Relaxed crystal structures

ScNb3In2C2 (P3m1), relaxed in r2SCAN:
{"group": "P3m1", "cell": {"a": 3.208, "c": 14.618}, "sites": [["Sc", "1a", 0, 0, 0], ["Nb", "1a", 0, 0, 0.3414], ["Nb", "1b", "1/3", "2/3", 0.5028], ["Nb", "1b", "1/3", "2/3", 0.8327], ["In", "1a", 0, 0, 0.6678], ["In", "1b", "1/3", "2/3", 0.1746], ["C", "1c", "2/3", "1/3", 0.4213], ["C", "1c", "2/3", "1/3", 0.9122]]}

Lu3ScBi4 (Pm-3m), relaxed in r2SCAN:
{"group": "Pm-3m", "cell": {"a": 6.16}, "sites": [["Sc", "1a", 0, 0, 0], ["Lu", "3c", 0, 0.5, 0.5], ["Bi", "1b", 0.5, 0.5, 0.5], ["Bi", "3d", 0.5, 0, 0]]}

Th3ScPb3Bi (Pm-3m), relaxed in r2SCAN:
{"group": "Pm-3m", "cell": {"a": 6.405}, "sites": [["Sc", "1a", 0, 0, 0], ["Th", "3c", 0, 0.5, 0.5], ["Bi", "1b", 0.5, 0.5, 0.5], ["Pb", "3d", 0.5, 0, 0]]}

Lu3ScPb2Te2 (P4/mmm), relaxed in r2SCAN:
{"group": "P4/mmm", "cell": {"a": 6.065, "c": 6.062}, "sites": [["Sc", "1a", 0, 0, 0], ["Lu", "1c", 0.5, 0.5, 0], ["Lu", "2e", 0, 0.5, 0.5], ["Pb", "2f", 0, 0.5, 0], ["Te", "1b", 0, 0, 0.5], ["Te", "1d", 0.5, 0.5, 0.5]]}

Lu3ScPb2Te2 (R3m), relaxed in r2SCAN:
{"group": "R3m", "cell": {"a": 4.306, "c": 42.253}, "sites": [["Sc", "3a", 0, 0, 0], ["Te", "3a", 0, 0, 0.1218], ["Lu", "3a", 0, 0, 0.246], ["Pb", "3a", 0, 0, 0.3703], ["Lu", "3a", 0, 0, 0.5003], ["Te", "3a", 0, 0, 0.624], ["Lu", "3a", 0, 0, 0.7436], ["Pb", "3a", 0, 0, 0.873]]}

NaTh2ScBi4 (R-3m), relaxed in r2SCAN:
{"group": "R-3m", "cell": {"a": 4.549, "c": 44.544}, "sites": [["Sc", "3a", 0, 0, 0], ["Na", "3b", 0, 0, 0.5], ["Th", "6c", 0, 0, 0.2511], ["Bi", "6c", 0, 0, 0.1215], ["Bi", "6c", 0, 0, 0.3697]]}

Th3ScPb3Bi (R3m), relaxed in r2SCAN:
{"group": "R3m", "cell": {"a": 4.53, "c": 43.717}, "sites": [["Sc", "3a", 0, 0, 0], ["Pb", "3a", 0, 0, 0.1215], ["Th", "3a", 0, 0, 0.2513], ["Pb", "3a", 0, 0, 0.3681], ["Th", "3a", 0, 0, 0.4978], ["Bi", "3a", 0, 0, 0.6289], ["Th", "3a", 0, 0, 0.7441], ["Pb", "3a", 0, 0, 0.8751]]}

Th3ScSn3Bi (R3m), relaxed in r2SCAN:
{"group": "R3m", "cell": {"a": 4.497, "c": 43.38}, "sites": [["Sc", "3a", 0, 0, 0], ["Sn", "3a", 0, 0, 0.1208], ["Th", "3a", 0, 0, 0.2499], ["Sn", "3a", 0, 0, 0.3679], ["Th", "3a", 0, 0, 0.4969], ["Bi", "3a", 0, 0, 0.6285], ["Th", "3a", 0, 0, 0.7436], ["Sn", "3a", 0, 0, 0.8741]]}

Th2PbBi (R-3m), relaxed in r2SCAN:
{"group": "R-3m", "cell": {"a": 4.593, "c": 22.456}, "sites": [["Pb", "3a", 0, 0, 0], ["Bi", "3b", 0, 0, 0.5], ["Th", "6c", 0, 0, 0.2524]]}

Th3ScPb3Bi (R3m), relaxed in r2SCAN:
{"group": "R3m", "cell": {"a": 4.555, "c": 43.187}, "sites": [["Sc", "3a", 0, 0, 0], ["Bi", "3a", 0, 0, 0.1232], ["Th", "3a", 0, 0, 0.2556], ["Pb", "3a", 0, 0, 0.3691], ["Th", "3a", 0, 0, 0.5021], ["Pb", "3a", 0, 0, 0.6314], ["Th", "3a", 0, 0, 0.7435], ["Pb", "3a", 0, 0, 0.8776]]}

Th3ScPb3Bi (P3m1), relaxed in r2SCAN:
{"group": "P3m1", "cell": {"a": 4.506, "c": 15.064}, "sites": [["Sc", "1a", 0, 0, 0], ["Pb", "1b", "1/3", "2/3", 0.11], ["Th", "1a", 0, 0, 0.2425], ["Pb", "1c", "2/3", "1/3", 0.3709], ["Th", "1b", "1/3", "2/3", 0.4966], ["Pb", "1a", 0, 0, 0.6314], ["Th", "1b", "1/3", "2/3", 0.7629], ["Bi", "1c", "2/3", "1/3", 0.8915]]}

ThScPbBi (R3m), relaxed in r2SCAN:
{"group": "R3m", "cell": {"a": 4.468, "c": 21.286}, "sites": [["Sc", "3a", 0, 0, 0], ["Bi", "3a", 0, 0, 0.2552], ["Th", "3a", 0, 0, 0.4947], ["Pb", "3a", 0, 0, 0.7401]]}

ThSc3PbBi3 (R3m), relaxed in PBEsol:
{"group": "R3m", "cell": {"a": 4.307, "c": 41.645}, "sites": [["Th", "3a", 0, 0, 0], ["Bi", "3a", 0, 0, 0.1246], ["Sc", "3a", 0, 0, 0.2441], ["Pb", "3a", 0, 0, 0.3796], ["Sc", "3a", 0, 0, 0.4976], ["Bi", "3a", 0, 0, 0.6175], ["Sc", "3a", 0, 0, 0.7514], ["Bi", "3a", 0, 0, 0.8712]]}

Th3ScPb3Bi (Cm), relaxed in PBEsol:
{"group": "Cm", "cell": {"a": 14.771, "b": 4.48, "c": 7.637, "beta": 99.29}, "sites": [["Sc", "2a", 0, 0, 0], ["Pb", "2a", 0.1195, 0, 0.3584], ["Th", "2a", 0.2388, 0, 0.7485], ["Bi", "2a", 0.3825, 0, 0.113], ["Th", "2a", 0.4989, 0, 0.5055], ["Pb", "2a", 0.6155, 0, 0.8923], ["Th", "2a", 0.7548, 0, 0.2566], ["Pb", "2a", 0.875, 0, 0.6442]]}

Lu3ScPb2Po2 (R3m), relaxed in r2SCAN:
{"group": "R3m", "cell": {"a": 4.362, "c": 43.014}, "sites": [["Sc", "3a", 0, 0, 0], ["Po", "3a", 0, 0, 0.1203], ["Lu", "3a", 0, 0, 0.243], ["Pb", "3a", 0, 0, 0.3688], ["Lu", "3a", 0, 0, 0.5003], ["Po", "3a", 0, 0, 0.6226], ["Lu", "3a", 0, 0, 0.7407], ["Pb", "3a", 0, 0, 0.8715]]}

Lu3ScPb2Te2 (R-3m), relaxed in r2SCAN:
{"group": "R-3m", "cell": {"a": 8.609, "c": 21.145}, "sites": [["Pb", "3a", 0, 0, 0], ["Pb", "9d", 0.5, 0, 0.5], ["Te", "3b", 0, 0, 0.5], ["Te", "9e", 0.5, 0, 0], ["Sc", "6c", 0, 0, 0.2419], ["Lu", "18h", 0.1607, 0.8393, 0.0843]]}

Lu3ScPb2Te2 (P3m1), relaxed in r2SCAN:
{"group": "P3m1", "cell": {"a": 4.306, "c": 14.15}, "sites": [["Sc", "1a", 0, 0, 0], ["Te", "1b", "1/3", "2/3", 0.13], ["Lu", "1a", 0, 0, 0.2652], ["Pb", "1c", "2/3", "1/3", 0.383], ["Lu", "1b", "1/3", "2/3", 0.4997], ["Te", "1a", 0, 0, 0.6366], ["Lu", "1b", "1/3", "2/3", 0.7725], ["Pb", "1c", "2/3", "1/3", 0.8912]]}
